Relaxed structures: Fm-3m TaN(100) on Fd-3m C(111)

3 cells of TaN(100) on 5 of C(111), with [001] along [1-21]; the film is strained by −0.7% and −4.4% in the plane and +1.5% along its normal. The learned potential PET-MAD placed the film on the substrate, for up to three pairs of terminations. DFT then relaxed up to 6 Å on each side of the interface, with the rest of the substrate held and the rest of the film rigid, and the same atoms of each slab alone.

The slab of Fd-3m C(111) alone (70 C and 5 H atoms), relaxed in r2SCAN+rVV10:
75
Lattice="0 4.3586 0 -6.2911 -2.1793 0 0 0 28" pbc="T T F"
H -5.031 -1.453 7.023
H -6.29 0.726 7.023
H -3.773 0.726 7.023
H -1.257 0.726 7.023
H -2.515 2.905 7.023
C -5.032 -1.453 8.123
C -3.774 0.726 8.123
C -1.258 0.726 8.123
C -2.516 2.905 8.123
C 0 2.905 8.123
C -6.29 -0.727 8.607
C -3.774 -0.727 8.607
C -5.032 1.452 8.607
C -2.516 1.452 8.607
C -1.258 3.631 8.607
C -3.775 -0.727 10.149
C -5.033 1.453 10.149
C -2.516 1.453 10.149
C 0 1.452 10.149
C -1.258 3.632 10.149
C -5.033 0 10.662
C -2.516 0 10.662
C -3.774 2.179 10.662
C -1.258 2.179 10.662
C 0 4.358 10.662
C -5.033 0 12.199
C -2.517 0 12.199
C 0 0 12.199
C -3.775 2.179 12.199
C -1.258 2.179 12.199
C -5.033 -1.453 12.713
C -3.775 0.726 12.713
C -1.258 0.726 12.713
C -2.517 2.906 12.713
C 0 2.906 12.713
C -5.033 -1.453 14.254
C -3.775 0.726 14.254
C -1.258 0.726 14.254
C -2.517 2.906 14.254
C 0 2.906 14.254
C -3.775 -0.726 14.768
C -5.033 1.453 14.768
C -2.517 1.453 14.768
C 0 1.453 14.768
C -1.258 3.632 14.768
C -3.775 -0.726 16.309
C -5.033 1.453 16.309
C -2.517 1.453 16.309
C 0 1.453 16.309
C -1.258 3.632 16.309
C -5.033 0 16.822
C -2.517 0 16.822
C 0 0 16.822
C -3.775 2.179 16.822
C -1.258 2.179 16.822
C -5.033 0.001 18.378
C -2.52 -0.001 18.378
C -0.005 -0.001 18.381
C -3.777 2.179 18.381
C -1.257 2.181 18.377
C -5.037 -1.453 18.858
C -3.776 0.725 18.862
C -1.264 0.728 18.859
C -2.517 2.904 18.862
C 0 2.904 18.861
C -5.033 -1.464 20.546
C -3.773 0.718 20.547
C -1.258 0.714 20.546
C -2.516 2.894 20.543
C -0.001 2.892 20.546
C -3.773 -0.737 20.81
C -5.034 1.44 20.811
C -2.514 1.441 20.813
C -0.001 1.439 20.814
C -1.258 3.619 20.813

The strained slab of Fm-3m TaN(100) alone (18 N and 18 Ta atoms), relaxed in r2SCAN+rVV10:
36
Lattice="0 4.3586 0 -6.2911 -2.1793 0 0 0 25.6" pbc="T T F"
N -4.61 -0.769 6.897
N -2.514 1.412 6.899
N -0.417 3.59 6.895
Ta -2.513 -0.77 7.335
Ta -4.613 1.411 7.335
Ta -0.416 1.411 7.334
Ta -4.609 -0.771 9.242
Ta -2.514 1.415 9.243
Ta -0.417 3.587 9.242
N -2.513 -0.762 9.524
N -4.612 1.406 9.524
N -0.416 1.408 9.522
N -4.611 -0.77 11.484
N -2.514 1.415 11.485
N -0.417 3.59 11.483
Ta -2.514 -0.766 11.85
Ta -4.612 1.413 11.85
Ta -0.416 1.412 11.85
Ta -4.611 -0.783 13.792
Ta -2.514 1.396 13.792
Ta -0.417 3.576 13.792
N -2.514 -0.786 14.079
N -4.611 1.393 14.079
N -0.417 1.393 14.079
N -4.609 -0.748 16.06
N -2.512 1.431 16.06
N -0.415 3.61 16.06
Ta -2.511 -0.749 16.336
Ta -4.608 1.43 16.336
Ta -0.414 1.43 16.336
Ta -4.606 -0.785 18.274
Ta -2.509 1.395 18.274
Ta -0.412 3.574 18.274
N -2.508 -0.783 18.659
N -4.605 1.396 18.659
N -0.411 1.396 18.659
